Relaxed structures from a DFT study of Sb(NMe2)3 adsorbed on bare Cu(111)

They can include metastable forms and reference structures, such as a clean host or a free molecule. Learned potentials proposed many of the starting structures, and made any amorphous part.

A slab (C6Cu64H18N3Sb), relaxed in r2SCAN+rVV10 with the first 32 atoms held:
92
Lattice="10.07 0 0 -5.035 8.7209 0 0 0 27" pbc="T T F"
Cu 0 1.454 5
Cu 2.518 1.454 5
Cu 5.035 1.454 5
Cu 7.553 1.454 5
Cu -1.259 3.634 5
Cu 1.259 3.634 5
Cu 3.776 3.634 5
Cu 6.294 3.634 5
Cu -2.518 5.814 5
Cu 0 5.814 5
Cu 2.518 5.814 5
Cu 5.035 5.814 5
Cu -3.776 7.994 5
Cu -1.259 7.994 5
Cu 1.259 7.994 5
Cu 3.776 7.994 5
Cu 1.259 0.727 7.056
Cu 3.776 0.727 7.056
Cu 6.294 0.727 7.056
Cu 8.811 0.727 7.056
Cu 0 2.907 7.056
Cu 2.518 2.907 7.056
Cu 5.035 2.907 7.056
Cu 7.553 2.907 7.056
Cu -1.259 5.087 7.056
Cu 1.259 5.087 7.056
Cu 3.776 5.087 7.056
Cu 6.294 5.087 7.056
Cu -2.518 7.267 7.056
Cu 0 7.267 7.056
Cu 2.518 7.267 7.056
Cu 5.035 7.267 7.056
Cu 2.505 0.011 9.118
Cu 7.504 0.021 9.09
Cu 10.033 0.024 9.08
Cu 1.221 2.203 9.081
Cu 3.74 2.197 9.086
Cu 6.262 2.192 9.087
Cu 8.774 2.202 9.089
Cu -0.037 4.392 9.091
Cu 2.481 4.404 9.126
Cu 5.004 4.379 9.085
Cu 7.524 4.381 9.086
Cu 1.247 6.549 9.131
Cu -1.285 6.585 9.128
Cu 3.721 6.554 9.125
Cu 6.263 6.565 9.082
Cu -0.051 8.719 9.128
Cu -0.053 1.486 11.124
Cu 2.453 1.509 11.091
Cu 5.008 1.503 11.096
Cu 7.514 1.493 11.126
Cu 1.194 3.639 11.101
Cu 3.76 3.639 11.096
Cu -1.309 3.653 11.131
Cu 6.262 3.655 11.126
Cu -2.571 5.817 11.098
Cu -0.059 5.801 11.124
Cu 5.026 5.829 11.094
Cu -3.852 8.026 11.089
Cu 1.236 8.046 11.141
Cu 3.741 8.05 11.095
Cu 2.542 5.795 11.318
Cu -1.371 8.059 11.314
N 2.624 5.761 13.334
N -1.463 8.109 13.328
Sb 0.607 6.979 13.382
H 7.213 0.979 13.542
H 4.422 1.309 13.526
H 3.857 7.462 13.522
H 1.565 3.958 13.616
H -2.489 6.286 13.603
H 2.663 1.252 13.774
H 3.326 3.807 13.783
H 4.691 5.915 13.787
H -3.508 7.73 13.761
C 3.606 0.709 13.944
C 3.747 6.46 13.948
C 2.465 4.463 13.984
C -2.509 7.318 13.97
C 7.079 0.766 14.608
N 1.334 8.251 14.798
H 3.762 0.633 15.029
H 6.538 1.619 15.05
H 3.598 6.565 15.033
H 8.081 0.735 15.067
H 2.377 4.578 15.075
H -2.375 7.301 15.062
C 1.125 7.915 16.186
H 0.583 6.97 16.282
H 2.079 7.809 16.727
H 0.54 8.689 16.709

A slab (C6Cu64H18N3Sb), relaxed in r2SCAN+rVV10 with the first 32 atoms held:
92
Lattice="10.07 0 0 -5.035 8.7209 0 0 0 27" pbc="T T F"
Cu 0 1.454 5
Cu 2.518 1.454 5
Cu 5.035 1.454 5
Cu 7.553 1.454 5
Cu -1.259 3.634 5
Cu 1.259 3.634 5
Cu 3.776 3.634 5
Cu 6.294 3.634 5
Cu -2.518 5.814 5
Cu 0 5.814 5
Cu 2.518 5.814 5
Cu 5.035 5.814 5
Cu -3.776 7.994 5
Cu -1.259 7.994 5
Cu 1.259 7.994 5
Cu 3.776 7.994 5
Cu 1.259 0.727 7.056
Cu 3.776 0.727 7.056
Cu 6.294 0.727 7.056
Cu 8.811 0.727 7.056
Cu 0 2.907 7.056
Cu 2.518 2.907 7.056
Cu 5.035 2.907 7.056
Cu 7.553 2.907 7.056
Cu -1.259 5.087 7.056
Cu 1.259 5.087 7.056
Cu 3.776 5.087 7.056
Cu 6.294 5.087 7.056
Cu -2.518 7.267 7.056
Cu 0 7.267 7.056
Cu 2.518 7.267 7.056
Cu 5.035 7.267 7.056
Cu 2.474 0.021 9.091
Cu 4.996 0.021 9.08
Cu 7.527 0.019 9.088
Cu 10.023 0.017 9.109
Cu 1.217 2.199 9.091
Cu 3.735 2.199 9.095
Cu 6.257 2.198 9.095
Cu 8.781 2.206 9.094
Cu -0.037 4.404 9.139
Cu 2.48 4.386 9.09
Cu 4.997 4.382 9.096
Cu 7.517 4.382 9.095
Cu 1.207 6.549 9.115
Cu -1.274 6.551 9.137
Cu 3.738 6.57 9.088
Cu 6.262 6.566 9.091
Cu -0.048 1.477 11.141
Cu 2.465 1.479 11.137
Cu 4.983 1.49 11.126
Cu 7.513 1.494 11.128
Cu -1.322 3.647 11.121
Cu 1.225 3.636 11.114
Cu 3.734 3.648 11.123
Cu 6.249 3.659 11.128
Cu -2.586 5.834 11.119
Cu 2.504 5.813 11.103
Cu 5.005 5.841 11.123
Cu -3.828 8.023 11.135
Cu -1.318 8.048 11.104
Cu 1.205 8.064 11.074
Cu 3.73 8.024 11.176
Cu -0.073 5.828 11.338
H 4.372 5.078 13.42
Sb 1.998 6.986 13.358
H 6.152 1.538 13.547
N 0.098 5.945 13.475
H -1.258 7.561 13.595
H 1.154 4.122 13.713
H -0.604 4.004 13.875
H 4.827 0.474 14.048
H -1.918 5.995 14.05
C 0.268 4.628 14.108
C -1.028 6.631 14.119
H 8.411 1.083 14.245
C 5.789 0.876 14.359
C 4.038 4.991 14.46
H 3.645 3.97 14.594
N 1.698 8.55 14.705
N 3.068 6.008 14.778
C 8.014 0.445 15.055
H 4.925 5.099 15.1
H 5.628 1.507 15.242
H 0.359 4.711 15.198
H -0.827 6.848 15.177
H 3.722 8.405 15.293
H 7.867 1.08 15.936
C 2.643 5.979 16.162
H 1.853 6.709 16.336
H 2.282 4.981 16.453
H 3.484 6.228 16.824

A slab (C6Cu64H18N3Sb), relaxed in r2SCAN+rVV10 with the first 32 atoms held:
92
Lattice="10.07 0 0 -5.035 8.7209 0 0 0 27" pbc="T T F"
Cu 0 1.454 5
Cu 2.518 1.454 5
Cu 5.035 1.454 5
Cu 7.553 1.454 5
Cu -1.259 3.634 5
Cu 1.259 3.634 5
Cu 3.776 3.634 5
Cu 6.294 3.634 5
Cu -2.518 5.814 5
Cu 0 5.814 5
Cu 2.518 5.814 5
Cu 5.035 5.814 5
Cu -3.776 7.994 5
Cu -1.259 7.994 5
Cu 1.259 7.994 5
Cu 3.776 7.994 5
Cu 1.259 0.727 7.056
Cu 3.776 0.727 7.056
Cu 6.294 0.727 7.056
Cu 8.811 0.727 7.056
Cu 0 2.907 7.056
Cu 2.518 2.907 7.056
Cu 5.035 2.907 7.056
Cu 7.553 2.907 7.056
Cu -1.259 5.087 7.056
Cu 1.259 5.087 7.056
Cu 3.776 5.087 7.056
Cu 6.294 5.087 7.056
Cu -2.518 7.267 7.056
Cu 0 7.267 7.056
Cu 2.518 7.267 7.056
Cu 5.035 7.267 7.056
Cu 2.489 0.018 9.109
Cu 5 0.02 9.071
Cu 7.513 0.02 9.099
Cu 10.037 0.021 9.102
Cu 1.223 2.199 9.092
Cu 3.746 2.198 9.1
Cu 6.252 2.196 9.108
Cu 8.774 2.204 9.091
Cu -0.036 4.381 9.09
Cu 2.482 4.383 9.103
Cu 4.999 4.382 9.104
Cu 7.514 4.38 9.101
Cu -1.296 6.567 9.1
Cu 1.22 6.568 9.108
Cu 3.741 6.562 9.103
Cu 6.258 6.56 9.103
Cu -0.048 1.485 11.124
Cu 2.467 1.491 11.121
Cu 4.975 1.482 11.144
Cu 7.518 1.48 11.117
Cu -1.301 3.66 11.126
Cu 1.209 3.656 11.123
Cu 3.728 3.661 11.144
Cu 6.245 3.666 11.139
Cu -2.566 5.835 11.143
Cu -0.055 5.829 11.116
Cu 2.479 5.84 11.137
Cu 4.99 5.84 11.142
Cu -3.824 8.015 11.139
Cu -1.296 8.002 11.143
Cu 1.223 8.035 11.14
Cu 3.735 8.021 11.14
H 2.125 6.032 13.347
H 6.28 3.227 13.373
H -3.448 8.214 13.37
Sb 5.002 0.009 13.484
H 2.166 1.124 13.776
H 7.394 1.898 13.76
H 0.425 5.713 13.756
C 1.356 6.133 14.148
C 2.064 0.108 14.167
C 6.573 2.498 14.163
H 3.934 3.097 14.175
H -2.161 6.248 14.176
H 3.185 8.127 14.171
N 5.475 1.677 14.618
N 1.187 7.49 14.612
N -1.708 8.295 14.623
H 1.358 0.133 15.007
C 4.35 2.51 15.014
H 6.958 3.086 15.005
H 1.692 5.505 14.982
C -1.86 6.901 15.015
C 2.469 8.051 15.01
H 7.362 0.31 15.462
H 3.567 1.9 15.459
H -0.935 6.532 15.454
H 4.7 3.224 15.768
H -2.648 6.841 15.773
H 2.916 7.388 15.758

A slab (C6Cu64H18N3Sb), relaxed in r2SCAN+rVV10 with the first 32 atoms held:
92
Lattice="10.07 0 0 -5.035 8.7209 0 0 0 27" pbc="T T F"
Cu 0 1.454 5
Cu 2.518 1.454 5
Cu 5.035 1.454 5
Cu 7.553 1.454 5
Cu -1.259 3.634 5
Cu 1.259 3.634 5
Cu 3.776 3.634 5
Cu 6.294 3.634 5
Cu -2.518 5.814 5
Cu 0 5.814 5
Cu 2.518 5.814 5
Cu 5.035 5.814 5
Cu -3.776 7.994 5
Cu -1.259 7.994 5
Cu 1.259 7.994 5
Cu 3.776 7.994 5
Cu 1.259 0.727 7.056
Cu 3.776 0.727 7.056
Cu 6.294 0.727 7.056
Cu 8.811 0.727 7.056
Cu 0 2.907 7.056
Cu 2.518 2.907 7.056
Cu 5.035 2.907 7.056
Cu 7.553 2.907 7.056
Cu -1.259 5.087 7.056
Cu 1.259 5.087 7.056
Cu 3.776 5.087 7.056
Cu 6.294 5.087 7.056
Cu -2.518 7.267 7.056
Cu 0 7.267 7.056
Cu 2.518 7.267 7.056
Cu 5.035 7.267 7.056
Cu 2.506 0.007 9.083
Cu 7.498 0.005 9.118
Cu 10.038 0.016 9.077
Cu 1.224 2.193 9.072
Cu 3.759 2.179 9.115
Cu 6.235 2.193 9.127
Cu 8.769 2.198 9.074
Cu -0.041 4.383 9.074
Cu 2.478 4.374 9.063
Cu 5.011 4.381 9.08
Cu 7.521 4.403 9.124
Cu -3.776 6.548 9.14
Cu -1.317 6.56 9.128
Cu 1.216 6.587 9.108
Cu 3.755 6.559 9.077
Cu 5.029 0.033 9.189
Cu -0.058 1.475 11.114
Cu 2.42 1.471 11.08
Cu 7.518 1.49 11.082
Cu -1.29 3.628 11.103
Cu 1.208 3.649 11.082
Cu 3.721 3.691 11.073
Cu 6.251 3.674 11.103
Cu -0.039 5.802 11.066
Cu 2.497 5.81 11.07
Cu 4.985 5.834 11.114
Cu -3.835 8.036 11.1
Cu -1.312 8.025 11.142
Cu 3.761 8.015 11.085
Cu 4.952 1.555 11.333
Cu 1.28 7.981 11.322
Cu -2.565 5.801 11.377
N -2.429 5.935 13.296
N 4.657 1.813 13.395
N 1.463 7.729 13.39
H 2.526 1.782 13.463
H 0.718 5.743 13.469
H -3.817 7.502 13.507
Sb -0.619 8.359 13.54
H 7.681 0.745 13.627
H 3.259 3.381 13.626
H -1.043 4.377 13.579
H 6.684 2.34 13.663
H 2.464 5.902 13.701
C 3.374 2.324 13.901
C 1.493 6.362 13.93
H 5.524 3.609 14.009
C -3.464 6.611 14.045
H 3.441 7.953 14.027
C 5.711 2.532 14.107
C -1.791 4.947 14.14
C 2.491 8.498 14.096
H 5.719 5.975 14.223
H 7.568 4.224 14.567
H 3.316 2.237 14.996
H -1.291 5.426 15.001
H 1.349 6.357 15.02
H -3.097 6.932 15.036
H 5.735 2.282 15.178
H 2.245 8.635 15.16

A slab (C6Cu64H18N3Sb), relaxed in rev-vdW-DF2 with the first 32 atoms held:
92
Lattice="10.204 0 0 -5.102 8.8369 0 0 0 27.3591" pbc="T T F"
Cu 0 1.473 5.066
Cu 2.551 1.473 5.066
Cu 5.102 1.473 5.066
Cu 7.653 1.473 5.066
Cu -1.276 3.682 5.066
Cu 1.276 3.682 5.066
Cu 3.826 3.682 5.066
Cu 6.378 3.682 5.066
Cu -2.551 5.891 5.066
Cu 0 5.891 5.066
Cu 2.551 5.891 5.066
Cu 5.102 5.891 5.066
Cu -3.826 8.1 5.066
Cu -1.276 8.1 5.066
Cu 1.276 8.1 5.066
Cu 3.826 8.1 5.066
Cu 1.276 0.737 7.15
Cu 3.826 0.737 7.15
Cu 6.378 0.737 7.15
Cu 8.928 0.737 7.15
Cu 0 2.946 7.15
Cu 2.551 2.946 7.15
Cu 5.102 2.946 7.15
Cu 7.653 2.946 7.15
Cu -1.276 5.155 7.15
Cu 1.276 5.155 7.15
Cu 3.826 5.155 7.15
Cu 6.378 5.155 7.15
Cu -2.551 7.364 7.15
Cu 0 7.364 7.15
Cu 2.552 7.364 7.15
Cu 5.102 7.364 7.15
Cu 2.545 0.008 9.242
Cu 7.603 0.018 9.209
Cu 10.169 0.024 9.194
Cu 1.24 2.231 9.195
Cu 3.794 2.224 9.201
Cu 6.348 2.22 9.203
Cu 8.894 2.23 9.207
Cu 5.074 4.434 9.201
Cu 7.627 4.436 9.203
Cu -0.035 4.45 9.208
Cu 2.517 4.464 9.246
Cu 3.772 6.638 9.245
Cu -1.298 6.674 9.248
Cu 6.35 6.65 9.196
Cu 1.267 6.636 9.256
Cu -0.049 8.832 9.252
Cu 2.489 1.53 11.231
Cu 5.08 1.52 11.24
Cu 1.213 3.688 11.242
Cu 3.816 3.683 11.239
Cu -2.6 5.891 11.239
Cu 5.099 5.902 11.233
Cu -3.901 8.129 11.23
Cu 3.795 8.155 11.234
Cu -0.048 1.503 11.27
Cu 7.619 1.511 11.269
Cu -1.32 3.701 11.28
Cu 6.351 3.7 11.276
Cu -0.054 5.883 11.269
Cu 1.253 8.151 11.3
Cu 2.584 5.868 11.489
Cu -1.385 8.161 11.495
N 2.646 5.856 13.522
N -1.498 8.219 13.533
Sb 0.619 7.098 13.588
H 7.736 0.701 13.712
H 3.971 7.503 13.683
H 2.668 1.276 13.835
H 4.457 1.308 13.766
H 1.523 4.077 13.805
H -2.499 6.37 13.805
H -3.559 7.803 13.911
H 3.286 3.881 14.015
C 3.59 0.723 14.115
H 4.708 5.918 14.054
C 2.433 4.567 14.188
C 3.784 6.524 14.152
C -2.55 7.413 14.157
C 7.363 0.702 14.749
H 6.853 1.677 14.915
N 1.378 8.423 14.983
H 3.62 0.677 15.221
H 3.593 6.689 15.232
H 2.324 4.703 15.284
H -2.45 7.419 15.261
H 8.245 0.67 15.423
C 0.82 8.393 16.317
H 0.094 7.572 16.423
H 5.408 0.506 16.578
H 1.612 8.233 17.078

A slab (C6Cu64H18N3Sb), relaxed in vdW-DF2 with the first 32 atoms held:
92
Lattice="10.6168 0 0 -5.3084 9.1944 0 0 0 28.4661" pbc="T T F"
Cu 0 1.533 5.271
Cu 2.655 1.533 5.271
Cu 5.308 1.533 5.271
Cu 7.963 1.533 5.271
Cu -1.327 3.831 5.271
Cu 1.327 3.831 5.271
Cu 3.981 3.831 5.271
Cu 6.636 3.831 5.271
Cu -2.655 6.13 5.271
Cu 0 6.13 5.271
Cu 2.655 6.13 5.271
Cu 5.308 6.13 5.271
Cu -3.981 8.428 5.271
Cu -1.327 8.428 5.271
Cu 1.327 8.428 5.271
Cu 3.981 8.428 5.271
Cu 1.327 0.766 7.439
Cu 3.981 0.766 7.439
Cu 6.636 0.766 7.439
Cu 9.289 0.766 7.439
Cu 0 3.065 7.439
Cu 2.655 3.065 7.439
Cu 5.308 3.065 7.439
Cu 7.963 3.065 7.439
Cu -1.327 5.363 7.439
Cu 1.327 5.363 7.439
Cu 3.981 5.363 7.439
Cu 6.636 5.363 7.439
Cu -2.655 7.662 7.439
Cu 0 7.662 7.439
Cu 2.655 7.662 7.439
Cu 5.308 7.662 7.439
Cu 7.902 0.001 9.594
Cu 10.588 0.02 9.551
Cu 1.298 2.317 9.553
Cu 3.959 2.303 9.56
Cu 6.616 2.301 9.565
Cu 9.262 2.314 9.571
Cu -0.024 4.63 9.572
Cu 5.29 4.606 9.561
Cu 7.947 4.607 9.565
Cu 2.629 4.651 9.633
Cu -1.337 6.947 9.629
Cu 3.927 6.897 9.628
Cu 6.621 6.915 9.554
Cu -2.639 9.192 9.623
Cu 1.333 6.905 9.656
Cu -0.037 9.17 9.655
Cu -0.038 1.559 11.724
Cu 2.594 1.6 11.668
Cu 5.308 1.578 11.685
Cu 7.944 1.564 11.722
Cu -1.358 3.84 11.741
Cu 1.27 3.829 11.691
Cu 4.001 3.809 11.682
Cu 6.633 3.837 11.735
Cu -2.685 6.114 11.686
Cu -0.044 6.107 11.718
Cu 5.343 6.123 11.67
Cu -4.061 8.448 11.671
Cu 3.966 8.485 11.673
Cu 1.312 8.467 11.844
Cu 2.75 6.067 12.036
Cu -1.481 8.505 12.051
N 2.789 6.123 14.127
N -1.543 8.571 14.138
Sb 0.7 7.423 14.266
H 4.144 7.757 14.276
H 8.138 0.638 14.406
H 4.566 1.334 14.365
H 1.677 4.332 14.437
H -2.537 6.711 14.423
H 2.796 1.263 14.476
H 4.867 6.179 14.641
H -3.596 8.123 14.587
C 3.728 0.735 14.729
H 3.426 4.145 14.659
C 3.959 6.791 14.748
C 2.575 4.824 14.816
C -2.586 7.739 14.789
C 7.656 0.74 15.378
H 7.06 1.669 15.362
N 1.536 8.755 15.686
H 3.786 0.684 15.825
H 3.783 6.962 15.819
H 2.46 4.973 15.9
H -2.446 7.727 15.88
H 8.444 0.866 16.136
C 0.886 8.845 16.998
H 5.602 0.572 17.117
H 0.225 7.991 17.164
H 1.644 8.839 17.795

The free adsorbate (C6H18N3Sb), relaxed in rev-vdW-DF2:
28
C6H18N3Sb
Sb 0.129 1.251 -0.232
C 0.738 -1.517 -1.468
N 0.871 -0.081 -1.611
C 2.045 0.313 -2.366
H 1.619 -1.978 -0.974
H -0.158 -1.757 -0.88
H 0.633 -1.995 -2.462
H 2.12 1.41 -2.423
H 1.988 -0.07 -3.402
H 2.991 -0.069 -1.927
C 0.44 -0.833 2.032
N 0.605 0.553 1.642
C 1.673 1.224 2.358
H 0.169 -0.9 3.104
H 1.366 -1.429 1.889
H -0.367 -1.297 1.448
H 2.656 0.721 2.241
H 1.783 2.263 2.01
H 1.452 1.258 3.442
C -2.565 0.562 0.913
N -1.663 0.214 -0.175
C -2.371 0.091 -1.441
H -2.003 0.71 1.845
H -3.286 -0.26 1.075
H -3.159 1.48 0.713
H -1.663 -0.108 -2.258
H -2.962 0.996 -1.702
H -3.08 -0.755 -1.39

The free adsorbate (C6H18N3Sb), relaxed in vdW-DF2:
28
C6H18N3Sb
Sb 0.106 1.264 -0.239
C 0.762 -1.541 -1.491
N 0.869 -0.085 -1.658
C 2.096 0.31 -2.363
H 1.623 -1.967 -0.951
H -0.147 -1.792 -0.945
H 0.717 -2.028 -2.474
H 2.156 1.398 -2.446
H 2.096 -0.102 -3.381
H 3.012 -0.046 -1.864
C 0.475 -0.847 2.057
N 0.599 0.568 1.681
C 1.713 1.236 2.368
H 0.263 -0.931 3.132
H 1.397 -1.418 1.858
H -0.346 -1.311 1.512
H 2.685 0.746 2.19
H 1.794 2.277 2.044
H 1.542 1.237 3.453
C -2.64 0.571 0.919
N -1.724 0.204 -0.179
C -2.448 0.104 -1.461
H -2.087 0.688 1.85
H -3.377 -0.23 1.056
H -3.2 1.501 0.724
H -1.754 -0.12 -2.271
H -3.003 1.022 -1.719
H -3.18 -0.711 -1.4
